Trigonal Fr3Cs2AgSbP from first principles

Fr3Cs2AgSbP was modelled from Fr3K2AgSb2 (R-3m; itself a constructed crystal) by replacing 50% of the Sb by P in an ordered pattern, then replacing K by Cs.

Structure relaxed by r2SCAN in the program VASP. Also run on that structure: the hybrid HSE06 (VASP). Relaxed separately: PBEsol (VASP).

Computing times, on virtual CPUs of a shared AMD EPYC server
Method | k-points | One run
r2SCAN (VASP) | 5×5×5 | 6 min on 2 CPUs
PBEsol (VASP) | 5×5×5 | 4.3 min on 1 CPU
rSCAN (VASP) | 5×5×5 | 7.3 min on 2 CPUs
HSE06 (VASP) | 3×3×3 | 3.6 min on 16 CPUs
One run is the wall time to compute the 8-atom cell from scratch, at fixed geometry with those k-points, plus any analysis of its bands, orbitals and charges, which differs between methods.

Spin-orbit coupling is left out of the properties listed below, though the crystal holds Sb. The formation energy's elemental references include orthorhombic P.

data_Fr3Cs2AgSbP
_symmetry_space_group_name_H-M 'R3m'
_symmetry_Int_Tables_number 160
_cell_length_a 6.426
_cell_length_b 6.426
_cell_length_c 29.489
_cell_angle_alpha 90
_cell_angle_beta 90
_cell_angle_gamma 120
loop_
_atom_site_label
_atom_site_fract_x
_atom_site_fract_y
_atom_site_fract_z
Cs1 0 0 0.7116
Cs2 0 0 0.2781
Ag1 0 0 0.5085
P1 0 0 0.59
Sb1 0 0 0.4154
Fr1 0 0 0.9981
Fr2 0 0 0.8618
Fr3 0 0 0.1365

Property | r2SCAN | HSE06 | PBEsol
Band gap (eV) | 0.95 | 1.07 | 0.59
Formation energy (eV/atom) | −0.404 | n/a | −0.283
Volume per atom (Å³) | 43.94 | n/a | 41.36
Harmonic-mean electron mass (m_e) | 0.183 | n/a | 0.156
Harmonic-mean hole mass (m_e) | 0.88 | n/a | 0.71

In r2SCAN the gap is indirect; the valence edge is mainly Sb p and P p. AK13 in the program VASP disagrees on the band gap, giving 2.17 eV.

At 0 K, the machine-learned potential PET-MAD-S 1.6 finds no imaginary vibration in a supercell of 32 atoms.